Relaxed structures from a DFT study of one HCl molecule in amorphous SiO2 with one OH group to six Si (modelled as Si36O75H6)

They can include metastable forms, forms that only their symmetry keeps from distorting, and reference structures, such as a clean host or a free molecule. Many lattices were held, and may come from another functional. Learned potentials proposed many of the starting structures, and made any amorphous part.

A cell of the film with one added HCl (1 Cl, 7 H, 75 O and 36 Si atoms), relaxed in r2SCAN+rVV10:
119
Lattice="11.7475 0.0264 -0.0917 0.0264 11.8436 -0.0586 -0.0916 -0.0584 12.0127" pbc="T T T"
Si 2.814 6.465 0.084
Si 5.601 10.474 0.119
O 9.137 10.751 0.273
Si 9.975 7.425 0.37
O 1.949 7.794 0.428
O 9.589 5.876 0.517
O 0.509 9.971 0.477
O 2.045 5.139 0.561
Si 9.512 0.434 0.652
O 4.271 6.708 0.746
O 11.13 0.481 0.83
Si 10.025 4.345 0.812
O 4.948 9.315 1.026
O 6.029 11.77 0.984
Si 2.731 1.57 1.117
O 1.972 0.159 1.308
Si 0.561 11.29 1.401
O 11.46 4.356 1.541
O 1.787 2.759 1.634
O 8.92 3.611 1.748
Si 1.318 4.293 1.716
Si 4.774 7.878 1.743
O 10.43 8.061 1.776
O 4.106 1.547 1.96
O 8.912 0.974 2.059
Si 5.603 1.003 2.19
O 6.654 2.225 2.219
O 6.204 7.474 2.398
Si 8.236 2.367 2.553
O 3.604 8.023 2.861
O 7.502 9.783 2.852
O 0.371 10.887 2.952
O 1.757 4.983 3.105
H 6.987 10.565 3.108
Si 10.181 7.799 3.342
Si 7.184 8.302 3.403
O 5.692 0.159 3.586
O 8.6 7.549 3.598
O 10.995 6.471 3.764
O 8.416 2.552 4.161
Si 3.258 8.774 4.238
O 10.768 9.055 4.154
Si 0.33 9.977 4.282
O 4.133 10.113 4.313
O 1.681 9.053 4.383
O 2.235 2.881 4.586
Si 1.893 4.465 4.618
O 6.936 4.58 4.716
O 6.431 8.348 4.832
Si 4.802 11.501 4.767
O 4.932 2.662 4.895
H 5.385 3.522 4.9
O 9.609 4.683 5.045
Si 10.897 5.62 5.132
O 3.515 0.61 5.155
Si 8.283 3.793 5.199
H 6.653 5.367 5.215
Si 3.474 2.208 5.383
O 0.479 4.68 5.396
O 3.12 5.181 5.38
H 3.241 6.148 5.425
O 3.861 7.806 5.434
O 0.17 10.911 5.585
Si 5.413 7.883 5.977
O 5.785 11.29 6.031
O 10.766 6.679 6.34
O 5.893 6.408 6.46
O 8.164 3.446 6.789
O 3.104 2.487 6.948
H 0.193 3.32 6.913
O 5.497 8.932 7.183
Si 0.04 10.754 7.191
Si 6.155 10.409 7.339
O 11.36 2.91 7.459
O 5.07 4.117 7.458
O 7.745 10.237 7.483
O 10.336 10.241 7.55
O 1.153 9.672 7.623
Si 5.72 5.545 7.838
Si 10.17 6.736 7.842
O 0.321 0.329 7.931
O 9.049 7.933 7.913
Si 3.662 3.555 8.001
Si 8.365 4.217 8.215
O 9.591 5.263 8.187
O 2.31 7.41 8.222
Si 9.031 9.544 8.181
O 2.657 4.798 8.287
O 7.118 5.218 8.52
Si 0.06 1.762 8.615
O 5.514 11.098 8.653
O 4.707 6.372 8.775
O 11.393 7.061 8.826
Si 1.973 8.897 8.754
Si 3.092 6.214 8.948
O 3.417 9.579 8.98
O 3.105 0.306 9.308
O 3.91 2.797 9.422
O 8.475 3.116 9.394
O 1.36 2.21 9.476
Si 4.135 10.916 9.484
O 10.609 1.632 9.588
H 11.216 7.175 9.778
O 8.961 9.83 9.777
Si 2.806 1.733 9.983
O 1.2 8.976 10.172
Si 9.496 2.414 10.44
O 2.81 6.261 10.512
H 5.175 3.417 10.652
O 4.394 10.869 11.068
Si 8.351 9.657 11.262
O 6.76 9.874 11.274
O 8.861 1.306 11.447
O 10.119 3.563 11.394
O 11.165 7.655 11.406
O 2.964 1.731 11.57
Cl 5.848 3.997 11.594
Si 0.742 8.591 11.659
O 8.616 8.143 11.774

A cell of the film with one added HCl (1 Cl, 7 H, 75 O and 36 Si atoms), relaxed in r2SCAN+rVV10:
119
Lattice="11.7475 0.0264 -0.0917 0.0264 11.8436 -0.0586 -0.0916 -0.0584 12.0127" pbc="T T T"
Si 2.78 6.457 0.086
Si 5.594 10.463 0.127
O 9.128 10.772 0.315
Si 9.974 7.443 0.369
O 1.94 7.801 0.435
O 9.582 5.893 0.47
O 0.489 9.982 0.469
Si 9.504 0.462 0.647
O 1.992 5.139 0.558
O 4.248 6.651 0.747
O 11.118 0.502 0.838
Si 10 4.364 0.775
O 4.957 9.245 0.963
O 5.975 11.753 1.016
Si 2.701 1.567 1.125
O 1.954 0.152 1.327
Si 0.539 11.293 1.405
O 11.416 4.344 1.532
O 1.743 2.751 1.632
O 8.858 3.672 1.703
Si 1.275 4.283 1.713
Si 4.784 7.834 1.72
O 10.442 8.034 1.79
O 8.884 1.04 2.032
O 4.069 1.561 1.974
O 6.599 2.262 2.116
Si 5.567 1.01 2.198
O 6.215 7.414 2.371
Si 8.166 2.427 2.479
O 7.383 9.704 2.716
O 3.635 8.015 2.851
O 0.328 10.88 2.95
O 1.716 4.968 3.101
H 7.793 10.424 3.225
Si 10.199 7.766 3.357
Si 7.187 8.244 3.376
O 5.694 0.286 3.638
O 8.619 7.528 3.631
O 11.004 6.432 3.773
O 8.321 2.588 4.111
Si 3.293 8.796 4.212
O 10.801 9.015 4.171
O 1.713 9.069 4.341
Si 0.345 9.966 4.278
O 4.168 10.137 4.272
O 2.238 2.878 4.588
Si 1.914 4.464 4.613
H 8.541 0.905 4.699
O 7.005 4.716 4.67
O 6.45 8.313 4.816
Si 4.831 11.516 4.773
O 4.918 2.706 4.945
Cl 8.907 11.522 4.909
H 5.238 3.618 4.961
O 9.688 4.581 5.035
Si 10.921 5.591 5.148
O 3.532 0.606 5.199
Si 8.273 3.84 5.175
H 6.686 5.45 5.227
O 3.175 5.186 5.313
Si 3.46 2.202 5.412
O 0.535 4.712 5.444
H 3.269 6.154 5.383
O 3.876 7.831 5.422
O 0.21 10.888 5.588
Si 5.424 7.887 5.971
O 5.799 11.279 6.045
O 10.72 6.654 6.342
O 5.88 6.41 6.473
O 8.113 3.468 6.756
H 0.237 3.342 6.938
O 3.067 2.494 6.967
O 5.513 8.929 7.18
Si 0.047 10.747 7.191
O 11.379 2.911 7.446
O 5.037 4.122 7.448
Si 6.164 10.406 7.358
O 1.162 9.673 7.631
O 7.746 10.213 7.551
O 10.349 10.22 7.559
Si 5.689 5.54 7.846
O 0.318 0.327 7.923
Si 10.163 6.709 7.86
Si 3.638 3.558 8.022
O 9.069 7.925 7.973
Si 8.325 4.208 8.202
O 9.558 5.243 8.185
O 2.314 7.421 8.22
Si 9.05 9.54 8.223
O 2.629 4.81 8.27
O 7.083 5.203 8.538
Si 0.064 1.761 8.607
O 5.516 11.103 8.663
O 4.688 6.362 8.8
O 11.41 6.983 8.832
Si 1.986 8.906 8.759
Si 3.068 6.212 8.951
O 3.425 9.59 8.984
O 3.113 0.324 9.316
O 3.886 2.831 9.445
O 8.438 3.095 9.372
O 1.345 2.2 9.494
Si 4.136 10.931 9.493
O 10.59 1.632 9.557
H 11.238 7.135 9.78
O 9.008 9.848 9.817
Si 2.808 1.752 9.994
O 1.203 8.976 10.172
Si 9.48 2.41 10.409
O 2.771 6.256 10.513
O 4.387 10.868 11.077
Si 8.355 9.684 11.286
O 6.77 9.917 11.268
O 8.851 1.306 11.424
O 10.088 3.568 11.364
O 11.156 7.674 11.4
O 2.94 1.726 11.583
Si 0.738 8.602 11.658
O 8.608 8.172 11.807

A cell of the film with one added HCl (1 Cl, 7 H, 75 O and 36 Si atoms), relaxed in r2SCAN+rVV10:
119
Lattice="11.7475 0.0264 -0.0917 0.0264 11.8436 -0.0586 -0.0916 -0.0584 12.0127" pbc="T T T"
Si 2.795 6.463 0.088
Si 5.59 10.455 0.108
Si 9.979 7.406 0.347
O 9.099 10.741 0.282
O 1.932 7.79 0.449
O 0.484 9.975 0.43
O 9.585 5.857 0.477
O 2.047 5.126 0.568
Si 9.475 0.422 0.666
O 4.263 6.691 0.741
Si 10.028 4.332 0.801
O 11.088 0.454 0.87
O 4.934 9.296 1.014
O 6.019 11.75 0.974
Si 2.701 1.559 1.124
O 1.932 0.157 1.318
Si 0.534 11.261 1.401
O 11.456 4.372 1.536
O 1.782 2.758 1.668
O 8.904 3.609 1.726
Si 1.309 4.293 1.727
Si 4.772 7.863 1.739
O 10.441 8.026 1.759
O 4.08 1.514 1.962
O 8.837 0.971 2.053
O 6.606 2.249 2.137
Si 5.588 0.993 2.167
O 6.205 7.462 2.388
Si 8.182 2.384 2.525
O 7.513 9.761 2.84
O 3.621 8.011 2.873
O 0.394 10.778 2.93
O 1.75 4.994 3.111
H 7.018 10.553 3.102
Si 10.183 7.754 3.323
Si 7.191 8.281 3.393
O 5.71 0.172 3.575
O 8.601 7.515 3.573
O 10.986 6.417 3.739
Cl 11.212 1.831 4.072
O 8.299 2.576 4.138
Si 3.277 8.769 4.248
O 10.774 8.993 4.157
H 0.743 1.955 4.292
Si 0.338 9.911 4.282
O 4.121 10.132 4.306
O 1.695 8.999 4.409
O 2.293 2.924 4.601
Si 1.921 4.513 4.631
O 6.949 4.658 4.735
O 6.452 8.335 4.83
Si 4.814 11.513 4.752
O 4.984 2.705 4.904
H 5.426 3.572 4.917
O 3.546 0.65 5.137
O 9.635 4.625 5.051
Si 10.898 5.595 5.126
Si 8.263 3.806 5.199
H 6.676 5.423 5.272
Si 3.536 2.242 5.402
O 0.519 4.717 5.431
O 3.163 5.222 5.363
H 3.279 6.188 5.437
O 3.897 7.82 5.45
O 0.177 10.857 5.572
Si 5.446 7.895 5.997
O 5.792 11.302 6.019
O 10.727 6.679 6.307
O 5.925 6.433 6.513
O 8.134 3.461 6.792
H 0.155 3.36 6.944
O 3.141 2.499 6.958
O 5.529 8.956 7.189
Si 0.047 10.764 7.18
Si 6.17 10.439 7.338
O 11.339 2.956 7.511
O 5.071 4.139 7.464
O 7.761 10.277 7.48
O 1.157 9.691 7.638
O 10.347 10.266 7.566
Si 10.155 6.748 7.818
O 0.332 0.363 7.869
Si 5.725 5.552 7.879
O 9.046 7.957 7.897
Si 3.674 3.567 8.031
Si 8.36 4.216 8.224
O 9.569 5.283 8.175
O 2.332 7.423 8.209
Si 9.036 9.566 8.18
O 2.656 4.813 8.276
Si 0.062 1.768 8.613
O 7.109 5.199 8.582
O 5.524 11.129 8.649
Si 1.992 8.908 8.748
O 4.708 6.37 8.82
O 11.394 7.068 8.786
Si 3.086 6.22 8.953
O 3.43 9.603 8.955
O 3.117 0.333 9.311
O 8.498 3.112 9.399
O 1.356 2.208 9.48
O 3.902 2.833 9.453
Si 4.141 10.939 9.474
O 10.614 1.589 9.586
H 11.228 7.172 9.741
O 8.955 9.834 9.778
Si 2.812 1.76 9.992
O 1.231 8.953 10.171
Si 9.513 2.388 10.437
O 2.773 6.271 10.513
O 4.387 10.863 11.06
Si 8.339 9.645 11.259
O 6.745 9.845 11.263
O 8.854 1.294 11.445
O 10.144 3.528 11.396
O 11.167 7.64 11.381
O 2.933 1.732 11.584
Si 0.739 8.582 11.648
O 8.619 8.132 11.763

A cell of the film with one added HCl (1 Cl, 7 H, 75 O and 36 Si atoms), relaxed in r2SCAN+rVV10:
119
Lattice="11.7475 0.0264 -0.0917 0.0264 11.8436 -0.0586 -0.0916 -0.0584 12.0127" pbc="T T T"
Si 2.823 6.543 0.048
Si 5.63 10.548 0.093
O 9.15 10.75 0.29
Si 9.978 7.414 0.365
O 1.908 7.828 0.42
O 0.496 10.016 0.428
O 9.581 5.862 0.462
O 4.322 6.912 0.537
Si 9.51 0.437 0.661
O 2.206 5.196 0.661
O 11.128 0.513 0.82
Si 10.063 4.346 0.775
O 6.099 11.84 0.94
Si 2.733 1.574 1.135
O 4.947 9.457 1.055
O 1.958 0.178 1.371
O 11.525 4.421 1.432
Si 0.545 11.305 1.394
O 1.823 2.793 1.644
Si 1.371 4.332 1.728
Si 4.81 7.967 1.666
O 8.997 3.606 1.761
O 10.492 7.986 1.778
O 4.125 1.536 1.948
O 8.924 0.968 2.078
Si 5.635 1.034 2.166
O 6.687 2.261 2.178
O 6.26 7.59 2.289
Si 8.266 2.375 2.548
Cl 4.841 4.745 2.559
O 3.636 8.022 2.792
O 0.309 10.86 2.926
O 7.591 9.83 2.962
O 1.687 4.981 3.163
H 7.034 10.601 3.151
H 5.872 4.602 3.339
Si 10.21 7.738 3.343
Si 7.22 8.32 3.381
O 5.72 0.196 3.565
O 8.619 7.528 3.556
O 10.982 6.394 3.791
O 8.386 2.554 4.162
Si 3.293 8.771 4.174
O 10.812 8.983 4.16
O 1.722 9.081 4.326
Si 0.335 9.954 4.258
O 4.198 10.095 4.256
O 2.264 2.855 4.59
Si 1.913 4.438 4.652
O 7.028 4.67 4.718
Si 4.838 11.49 4.734
O 6.447 8.25 4.799
O 4.949 2.624 5.053
O 9.681 4.575 5.113
O 3.529 0.565 5.159
H 5.254 3.523 5.228
Si 8.304 3.774 5.226
Si 10.926 5.569 5.177
H 6.72 5.412 5.276
Si 3.452 2.154 5.438
O 3.138 5.158 5.409
H 3.274 6.124 5.386
O 3.868 7.79 5.375
O 0.521 4.657 5.473
O 0.158 10.891 5.556
Si 5.408 7.853 5.948
O 5.838 11.268 5.983
O 10.748 6.642 6.364
O 5.858 6.386 6.486
O 8.092 3.435 6.806
O 3.03 2.453 6.984
H 0.192 3.361 6.969
O 5.492 8.925 7.135
Si 0.034 10.759 7.165
Si 6.165 10.393 7.307
O 11.346 2.94 7.498
O 4.99 4.108 7.45
O 7.749 10.204 7.498
O 10.344 10.223 7.546
O 1.175 9.71 7.603
O 0.29 0.348 7.883
Si 5.648 5.522 7.861
Si 10.157 6.696 7.867
Si 3.585 3.549 8.022
O 9.067 7.918 7.95
Si 8.295 4.199 8.239
O 9.515 5.247 8.195
O 2.293 7.437 8.181
Si 9.045 9.531 8.196
O 2.571 4.801 8.257
Si 0.025 1.754 8.621
O 7.036 5.178 8.562
O 5.504 11.104 8.597
Si 1.977 8.921 8.736
O 4.635 6.343 8.801
O 11.398 6.956 8.848
Si 3.009 6.209 8.925
O 3.421 9.588 8.999
O 3.101 0.327 9.28
O 8.415 3.101 9.421
O 1.299 2.164 9.531
O 3.832 2.842 9.453
Si 4.139 10.945 9.454
O 10.54 1.589 9.554
H 11.226 7.124 9.793
O 8.987 9.822 9.793
Si 2.779 1.736 9.996
O 1.172 8.983 10.136
Si 9.463 2.389 10.433
O 2.669 6.264 10.48
O 4.435 10.938 11.032
Si 8.364 9.659 11.275
O 6.775 9.89 11.265
O 10.117 3.535 11.367
O 11.137 7.686 11.377
O 8.83 1.302 11.464
O 2.939 1.688 11.581
Si 0.715 8.621 11.629
O 8.609 8.154 11.819

A cell of the film with one added HCl (1 Cl, 7 H, 75 O and 36 Si atoms), relaxed in r2SCAN+rVV10:
119
Lattice="11.7475 0.0264 -0.0917 0.0264 11.8436 -0.0586 -0.0916 -0.0584 12.0127" pbc="T T T"
Si 2.829 6.526 0.08
Si 5.641 10.529 0.135
O 9.159 10.723 0.349
Si 9.998 7.384 0.389
O 1.937 7.832 0.44
O 9.599 5.831 0.472
O 0.5 10.002 0.461
O 4.327 6.882 0.584
Si 9.513 0.414 0.71
O 2.156 5.199 0.674
Si 10.064 4.316 0.814
O 11.132 0.498 0.863
O 6.113 11.818 0.985
O 4.94 9.439 1.087
Si 2.75 1.559 1.166
O 1.966 0.165 1.39
Si 0.554 11.292 1.426
O 11.516 4.384 1.489
O 1.838 2.78 1.667
Si 1.365 4.312 1.75
Si 4.816 7.949 1.702
O 8.989 3.592 1.799
O 10.508 7.944 1.808
O 4.135 1.512 1.991
O 8.926 0.956 2.12
Si 5.648 1.012 2.21
O 6.691 2.244 2.222
O 6.269 7.573 2.316
Si 8.268 2.362 2.599
Cl 4.84 4.706 2.643
O 3.655 8.001 2.844
O 7.602 9.808 2.99
O 0.33 10.849 2.961
O 1.671 4.959 3.189
H 7.048 10.58 3.185
Si 10.219 7.715 3.375
Si 7.229 8.299 3.411
O 5.736 0.165 3.603
O 8.628 7.507 3.59
H 4.31 5.04 3.777
O 10.999 6.38 3.84
O 8.417 2.518 4.212
Si 3.302 8.763 4.217
O 10.818 8.97 4.181
Si 0.343 9.938 4.289
O 4.202 10.087 4.307
O 1.729 9.063 4.36
O 2.318 2.861 4.619
Si 1.911 4.426 4.674
O 6.446 8.241 4.826
Si 4.855 11.48 4.78
O 7.019 4.57 4.851
O 5.004 2.578 5.066
H 5.459 3.436 5.074
O 9.706 4.548 5.149
O 3.552 0.56 5.209
Si 10.936 5.555 5.224
Si 8.336 3.727 5.294
O 3.196 5.181 5.324
H 6.748 5.363 5.346
O 3.871 7.787 5.427
Si 3.509 2.155 5.467
O 0.557 4.672 5.536
H 3.229 6.149 5.47
O 0.162 10.869 5.592
Si 5.419 7.849 5.986
O 5.864 11.257 6.024
O 10.75 6.625 6.412
O 5.866 6.386 6.525
O 8.195 3.358 6.878
O 3.07 2.457 7.009
H 0.249 3.362 7.047
O 5.505 8.92 7.172
Si 0.052 10.739 7.202
Si 6.196 10.38 7.346
O 11.383 2.927 7.544
O 5.027 4.095 7.486
O 7.778 10.17 7.531
O 1.205 9.698 7.629
O 10.371 10.196 7.599
O 0.308 0.33 7.918
Si 5.686 5.509 7.893
Si 10.189 6.67 7.927
O 9.101 7.892 8.031
Si 3.617 3.551 8.05
O 2.609 4.816 8.247
O 2.345 7.44 8.219
Si 9.069 9.509 8.25
Si 8.342 4.166 8.289
O 9.563 5.217 8.268
O 7.084 5.162 8.566
O 5.546 11.093 8.641
Si 0.041 1.731 8.664
Si 2.006 8.921 8.771
O 4.68 6.319 8.855
O 11.451 6.927 8.882
Si 3.052 6.206 8.96
O 3.443 9.598 9.037
O 3.153 0.341 9.303
O 3.832 2.865 9.495
O 8.42 3.088 9.493
Si 4.174 10.949 9.491
O 10.544 1.564 9.581
O 1.31 2.134 9.585
H 11.286 7.087 9.83
O 8.997 9.823 9.842
Si 2.802 1.736 10.034
O 1.188 8.979 10.164
Si 9.475 2.354 10.48
O 2.696 6.24 10.511
O 4.458 10.937 11.07
Si 8.378 9.639 11.323
O 6.787 9.86 11.317
O 10.143 3.486 11.42
O 11.162 7.665 11.407
O 8.835 1.262 11.5
O 2.976 1.678 11.617
Si 0.731 8.614 11.656
O 8.631 8.129 11.848

A cell of the film with one added HCl (1 Cl, 7 H, 75 O and 36 Si atoms), relaxed in r2SCAN+rVV10:
119
Lattice="11.7475 0.0264 -0.0917 0.0264 11.8436 -0.0586 -0.0916 -0.0584 12.0127" pbc="T T T"
Si 2.774 6.448 0.035
Si 5.486 10.413 0.149
O 9.114 10.783 0.203
Si 9.95 7.46 0.292
O 1.941 5.134 0.448
O 9.582 5.902 0.438
O 1.951 7.799 0.393
O 0.515 9.976 0.484
Si 9.508 0.46 0.58
O 11.123 0.493 0.773
Si 10.009 4.372 0.771
O 4.218 6.615 0.759
O 5.825 11.744 1.008
Si 2.737 1.616 1.134
O 4.869 9.233 1.051
O 1.975 0.195 1.214
Si 0.569 11.327 1.358
O 1.717 2.771 1.584
O 8.853 3.635 1.647
O 11.406 4.395 1.576
Si 1.268 4.311 1.655
O 10.325 8.121 1.708
Si 4.707 7.795 1.761
O 8.897 1 1.983
O 4.038 1.596 2.097
Si 5.532 0.995 2.233
O 6.617 2.194 2.179
O 6.148 7.414 2.416
Si 8.208 2.385 2.482
O 7.406 9.762 2.75
O 3.531 7.937 2.874
O 0.405 10.97 2.926
O 1.801 5.011 3.004
H 6.965 10.554 3.096
Si 10.133 7.886 3.287
Si 7.128 8.299 3.375
O 8.565 7.582 3.592
O 5.662 0.187 3.65
O 11.036 6.615 3.707
O 8.435 2.597 4.081
O 10.683 9.183 4.064
O 3.98 10.169 4.139
Si 3.173 8.784 4.193
Si 0.287 10.044 4.242
O 1.592 9.052 4.353
O 2.299 2.95 4.545
Si 1.964 4.538 4.529
O 7.008 4.63 4.657
O 6.369 8.418 4.799
Si 4.692 11.473 4.752
H 5.315 3.544 4.942
O 9.718 4.724 4.85
Si 10.964 5.707 5.04
O 4.967 2.644 5.061
Si 8.382 3.871 5.095
O 3.46 0.636 5.192
O 3.227 5.248 5.231
H 6.698 5.403 5.164
O 0.573 4.816 5.319
Si 3.441 2.229 5.432
H 3.281 6.212 5.365
O 3.814 7.898 5.432
O 0.137 10.979 5.548
Si 5.377 7.893 5.946
O 5.575 11.123 6.046
O 10.778 6.717 6.282
O 5.865 6.403 6.361
H 6.107 2.065 6.655
O 8.35 3.572 6.695
O 3.015 2.549 6.979
H 0.436 3.373 7.03
O 5.501 8.821 7.237
Si -0.011 10.833 7.156
O 7.708 10.214 7.322
Si 6.109 10.322 7.347
O 4.98 4.186 7.358
O 11.554 2.976 7.535
O 10.241 10.497 7.539
O 0.929 9.595 7.575
Cl 6.444 1.601 7.813
Si 5.702 5.563 7.759
Si 10.237 6.821 7.799
O 0.448 0.353 7.916
O 9.168 8.055 7.876
Si 3.59 3.668 7.986
Si 8.996 9.657 8.118
Si 8.426 4.292 8.155
O 2.589 4.938 8.163
O 9.598 5.393 8.198
O 2.377 7.535 8.198
O 7.102 5.201 8.419
Si 0.174 1.764 8.659
O 4.722 6.392 8.732
Si 1.895 8.988 8.692
O 11.489 7.089 8.771
O 3.23 9.873 8.76
O 5.598 10.889 8.765
Si 3.098 6.294 8.896
O 3.446 0.543 9.336
O 8.578 3.22 9.356
O 10.646 1.631 9.539
O 3.839 3.091 9.473
Si 4.152 10.957 9.479
O 1.412 2.127 9.634
H 11.298 7.165 9.724
O 8.8 9.94 9.702
Si 2.945 1.879 10.057
O 1.225 9.031 10.164
Si 9.559 2.451 10.388
O 2.825 6.291 10.464
O 4.268 10.697 11.063
Si 8.283 9.697 11.212
O 8.876 1.349 11.376
O 10.194 3.566 11.378
O 11.174 7.682 11.37
O 6.697 9.874 11.352
O 3.147 1.83 11.644
O 8.614 8.169 11.64
Si 0.75 8.616 11.636

A cell of the film with one added HCl (1 Cl, 7 H, 75 O and 36 Si atoms), relaxed in r2SCAN+rVV10:
119
Lattice="12.1212 -0.1404 -0.359 -0.1419 11.7578 -0.3131 -0.3611 -0.3112 11.8695" pbc="T T T"
O 7.951 0.992 -0.246
O 9.269 9.553 -0.226
O 0.437 0.044 0.038
Si 1.943 0.609 0.184
Si 7.616 4.335 0.201
O 10.5 1.381 0.317
O 8.815 3.339 0.614
O 7.944 5.864 0.569
Si 8.988 1.733 0.746
O 1.767 2.129 0.689
Si 2.213 3.67 0.757
O 6.275 3.773 0.89
O 2.562 11.398 0.933
O 3.511 7.596 1.153
O 3.708 3.633 1.344
Si 9.751 9.247 1.286
O 11.366 9.264 1.325
O 1.258 4.589 1.683
O 9.364 7.749 1.75
Si 5.11 4.129 1.931
Si 8.043 6.83 1.866
O 6.825 7.913 1.894
O 5.061 5.72 2.133
O 8.784 1.214 2.258
O 0.438 7.072 2.282
O 9.116 10.36 2.263
Si 2.109 10.957 2.437
Si 3.982 6.862 2.513
O 1.638 9.416 2.588
Si 0.231 8.622 2.695
Si 1.2 5.747 2.816
O 5.782 10.185 2.812
O 1.039 0.189 3.141
O 8.081 5.826 3.131
O 2.708 6.187 3.236
Si 6.148 8.651 3.159
Si 9.266 0.058 3.296
O 5.459 3.386 3.302
O 3.345 11.107 3.447
O 4.746 7.895 3.496
O 10.771 0.34 3.824
O 11.698 8.559 3.816
Si 4.902 11.111 3.807
O 5.635 0.853 3.949
O 0.337 2.549 4.083
O 0.416 5.174 4.1
H 7.972 6.092 4.052
Si 0.18 0.953 4.261
O 3.336 2.241 4.283
Si 4.958 2.282 4.338
O 7.168 8.619 4.407
H 7.455 0.565 4.46
O 8.274 0.053 4.57
H 2.863 1.851 5.03
Si 0.22 3.867 5.013
O 10.856 3.694 5.32
Si 11.188 8.688 5.333
O 4.976 10.576 5.347
O 9.588 8.995 5.408
O 0.821 0.588 5.711
Si 8.05 8.622 5.747
O 5.512 2.618 5.808
H 5.831 10.491 5.805
H 3.769 9.123 5.989
O 11.518 7.316 6.124
O 1.342 3.896 6.185
O 4.579 4.978 6.312
O 7.963 7.109 6.316
Cl 2.939 8.189 6.349
O -0.13 10.024 6.405
Si 0.376 11.503 6.746
Si 10.394 4.024 6.835
H 4.235 5.755 6.768
O 7.348 9.652 6.816
Si 4.801 3.509 6.943
O 8.948 4.741 6.887
O 3.384 2.778 7.347
O 11.538 5.023 7.439
Si 8.499 6.177 7.531
O 11.472 0.324 7.562
Si 1.943 3.486 7.626
Si 11.376 6.624 7.582
O 10.387 2.703 7.757
O 1.89 -0.226 7.921
O 9.862 6.857 8.121
O 5.81 3.485 8.198
Si 11.56 1.748 8.323
O 0.903 2.516 8.391
Si 7.214 9.784 8.441
O 2.303 4.72 8.631
O 7.342 6.071 8.626
O 3.571 10.244 8.932
O 7.089 11.353 8.882
O 0.346 7.318 8.978
O 5.875 9.047 9.003
O 8.523 9.066 9.062
Si 2.12 10.917 9.052
H 7.327 5.367 9.296
O 0.955 9.847 9.369
Si 5.654 3.203 9.767
O 11.356 1.527 9.905
Si 4.703 9.682 9.94
O 9.872 11.031 9.928
O 5.703 1.619 10.07
Si 2.887 4.705 10.147
Si 0.387 8.516 10.067
O 10.983 8.625 10.171
Si 9.602 9.459 10.198
O 4.262 3.853 10.258
Si 6.514 0.288 10.497
O 6.938 3.948 10.466
O 2.295 0.239 10.591
O 3.176 6.221 10.593
O 5.346 10.93 10.768
Si 10.922 0.386 10.962
O 4.034 8.64 10.96
O 1.824 4.008 11.143
O 1.409 8.091 11.25
Si 2.937 7.562 11.456

A cell of the film with one added HCl (1 Cl, 7 H, 75 O and 36 Si atoms), relaxed in r2SCAN+rVV10:
119
Lattice="12.1212 -0.1404 -0.359 -0.1419 11.7578 -0.3131 -0.3611 -0.3112 11.8695" pbc="T T T"
O 7.953 0.899 -0.172
O 9.273 9.635 -0.204
O 0.409 0.052 0.008
Si 1.923 0.583 0.194
Si 7.609 4.338 0.202
O 10.495 1.421 0.271
O 8.777 3.313 0.629
O 7.923 5.871 0.568
O 1.763 2.09 0.745
Si 8.986 1.716 0.764
Si 2.226 3.629 0.762
O 6.266 3.792 0.899
O 2.519 11.339 0.924
O 3.445 7.663 1.172
O 3.721 3.612 1.343
Si 9.756 9.27 1.294
O 11.372 9.276 1.327
O 1.283 4.595 1.652
O 9.358 7.761 1.71
Si 5.098 4.184 1.919
Si 8.03 6.855 1.851
O 6.822 7.949 1.893
O 5.022 5.78 2.04
O 8.85 1.22 2.287
O 0.44 7.075 2.258
O 9.128 10.355 2.307
Si 3.958 6.906 2.501
Si 2.107 10.945 2.454
Si 0.223 8.616 2.699
O 1.633 9.409 2.651
Si 1.203 5.749 2.788
O 5.775 10.225 2.787
O 1.029 0.174 3.146
O 8.068 5.866 3.13
O 2.704 6.198 3.236
Si 6.133 8.695 3.15
Si 9.284 0.055 3.333
O 5.43 3.539 3.344
O 3.357 11.146 3.431
O 4.74 7.919 3.489
O 5.612 0.958 3.776
O 11.658 8.523 3.807
Si 4.927 11.208 3.759
O 10.783 0.319 3.885
H 7.98 6.153 4.047
O 0.339 2.539 4.059
O 0.404 5.167 4.057
Si 0.191 0.948 4.271
O 3.317 2.307 4.252
Si 4.94 2.349 4.29
O 7.149 8.674 4.402
H 7.483 0.646 4.465
O 8.258 0.074 4.582
H 2.863 1.902 5.005
Si 0.221 3.865 4.978
O 10.855 3.679 5.278
Si 11.165 8.693 5.325
O 5.06 10.82 5.321
O 9.571 9.023 5.415
O 0.845 0.608 5.722
Si 8.028 8.65 5.742
O 5.498 2.605 5.775
H 5.918 10.695 5.751
O 11.476 7.328 6.129
O 1.342 3.915 6.15
O 7.93 7.113 6.265
O -0.107 10.021 6.363
O 4.721 5.006 6.722
Si 0.387 11.499 6.738
Si 10.382 4.014 6.786
O 8.933 4.73 6.804
O 7.355 9.664 6.837
Si 4.866 3.419 7.011
H 5.357 5.601 7.144
O 3.379 2.795 7.307
O 11.508 5.023 7.397
Si 8.466 6.152 7.458
O 11.465 0.3 7.554
Si 1.938 3.501 7.591
Si 11.327 6.616 7.576
O 1.745 11.52 7.619
O 10.372 2.69 7.707
O 9.799 6.837 8.096
O 5.884 3.156 8.232
Si 11.552 1.745 8.274
O 0.891 2.502 8.323
O 7.236 5.973 8.479
Si 7.183 9.783 8.456
O 2.241 4.704 8.641
O 7.037 11.342 8.932
O 0.288 7.318 8.973
O 5.85 9.016 8.989
O 3.544 10.209 8.95
O 8.483 9.063 9.099
Si 2.102 10.903 9.064
H 7.286 5.331 9.211
O 0.922 9.841 9.363
Si 5.656 3.114 9.818
O 11.345 1.565 9.873
Si 4.68 9.627 9.942
O 9.858 11.054 9.882
Si 2.86 4.655 10.136
Si 0.345 8.512 10.061
O 4.271 3.857 10.177
O 10.946 8.634 10.172
Si 9.58 9.49 10.203
O 5.649 1.569 10.279
O 6.926 3.925 10.469
O 2.281 0.224 10.603
Si 6.485 0.224 10.59
H 10.909 3.64 10.657
Cl 10.517 4.865 10.702
O 3.098 6.149 10.671
O 5.327 10.837 10.821
Si 10.907 0.404 10.925
O 4.009 8.554 10.922
O 1.834 3.877 11.114
O 1.368 8.084 11.238
Si 2.882 7.534 11.462
